Relaxed structures: Fe13CoIr2

In Fe13CoIr2, every Fe atom was replaced by Cr, Mn or Ni. Each began in the structure of Fe13CoIr2, and the atoms and the lattice relaxed within its symmetry.

Fe13CoIr2 (P4/mmm), spin-polarized, relaxed in PBEsol:
{"group": "P4/mmm", "cell": {"a": 5.711, "c": 5.678}, "sites": [["Co", "1b", 0, 0, 0.5], ["Fe", "1a", 0, 0, 0], ["Fe", "2e", 0, 0.5, 0.5], ["Fe", "2f", 0, 0.5, 0], ["Fe", "8r", 0.2419, 0.2419, 0.2503], ["Ir", "1c", 0.5, 0.5, 0], ["Ir", "1d", 0.5, 0.5, 0.5]]}

Fe13CoIr2 (P4/mmm), spin-polarized, relaxed in HSE06:
{"group": "P4/mmm", "cell": {"a": 5.971, "c": 5.704}, "sites": [["Co", "1b", 0, 0, 0.5], ["Fe", "1a", 0, 0, 0], ["Fe", "2e", 0, 0.5, 0.5], ["Fe", "2f", 0, 0.5, 0], ["Fe", "8r", 0.2442, 0.2442, 0.2524], ["Ir", "1c", 0.5, 0.5, 0], ["Ir", "1d", 0.5, 0.5, 0.5]]}

Fe13CoIr2 (P4/mmm), spin-polarized, relaxed in HSE03:
{"group": "P4/mmm", "cell": {"a": 5.965, "c": 5.707}, "sites": [["Co", "1b", 0, 0, 0.5], ["Fe", "1a", 0, 0, 0], ["Fe", "2e", 0, 0.5, 0.5], ["Fe", "2f", 0, 0.5, 0], ["Fe", "8r", 0.2441, 0.2441, 0.2521], ["Ir", "1c", 0.5, 0.5, 0], ["Ir", "1d", 0.5, 0.5, 0.5]]}

Cr13CoIr2 (P4/mmm), spin-polarized, relaxed in r2SCAN (doubtful):
{"group": "P4/mmm", "cell": {"a": 5.923, "c": 5.93}, "sites": [["Co", "1b", 0, 0, 0.5], ["Cr", "1a", 0, 0, 0], ["Cr", "2e", 0, 0.5, 0.5], ["Cr", "2f", 0, 0.5, 0], ["Cr", "8r", 0.2439, 0.2439, 0.2504], ["Ir", "1c", 0.5, 0.5, 0], ["Ir", "1d", 0.5, 0.5, 0.5]]}

Mn13CoIr2 (P4/mmm), spin-polarized, relaxed in r2SCAN (doubtful):
{"group": "P4/mmm", "cell": {"a": 5.365, "c": 8.297}, "sites": [["Co", "1b", 0, 0, 0.5], ["Ir", "1c", 0.5, 0.5, 0], ["Ir", "1d", 0.5, 0.5, 0.5], ["Mn", "1a", 0, 0, 0], ["Mn", "2e", 0, 0.5, 0.5], ["Mn", "2f", 0, 0.5, 0], ["Mn", "8r", 0.252, 0.252, 0.2517]]}

Mn13CoIr2 (P4/mmm), spin-polarized, relaxed in HSE03 (doubtful):
{"group": "P4/mmm", "cell": {"a": 5.537, "c": 8.417}, "sites": [["Co", "1b", 0, 0, 0.5], ["Ir", "1c", 0.5, 0.5, 0], ["Ir", "1d", 0.5, 0.5, 0.5], ["Mn", "1a", 0, 0, 0], ["Mn", "2e", 0, 0.5, 0.5], ["Mn", "2f", 0, 0.5, 0], ["Mn", "8r", 0.2554, 0.2554, 0.2526]]}

Ni13CoIr2 (P4/mmm), spin-polarized, unstable to distortion according to a learned potential, relaxed in r2SCAN:
{"group": "P4/mmm", "cell": {"a": 5.893, "c": 5.154}, "sites": [["Co", "1b", 0, 0, 0.5], ["Ir", "1c", 0.5, 0.5, 0], ["Ir", "1d", 0.5, 0.5, 0.5], ["Ni", "1a", 0, 0, 0], ["Ni", "2e", 0, 0.5, 0.5], ["Ni", "2f", 0, 0.5, 0], ["Ni", "8r", 0.24, 0.24, 0.2489]]}

Cr13CoIr2 (P4/mmm), held on the lattice of Fe13CoIr2, spin-polarized, relaxed in PBEsol (doubtful):
{"group": "P4/mmm", "cell": {"a": 5.711, "c": 5.678}, "sites": [["Co", "1b", 0, 0, 0.5], ["Cr", "1a", 0, 0, 0], ["Cr", "2e", 0, 0.5, 0.5], ["Cr", "2f", 0, 0.5, 0], ["Cr", "8r", 0.2393, 0.2393, 0.2468], ["Ir", "1c", 0.5, 0.5, 0], ["Ir", "1d", 0.5, 0.5, 0.5]]}

Cr13CoIr2 (P4/mmm), held on the lattice of Fe13CoIr2, spin-polarized, relaxed in r2SCAN (doubtful):
{"group": "P4/mmm", "cell": {"a": 5.794, "c": 5.78}, "sites": [["Co", "1b", 0, 0, 0.5], ["Cr", "1a", 0, 0, 0], ["Cr", "2e", 0, 0.5, 0.5], ["Cr", "2f", 0, 0.5, 0], ["Cr", "8r", 0.2427, 0.2427, 0.2495], ["Ir", "1c", 0.5, 0.5, 0], ["Ir", "1d", 0.5, 0.5, 0.5]]}
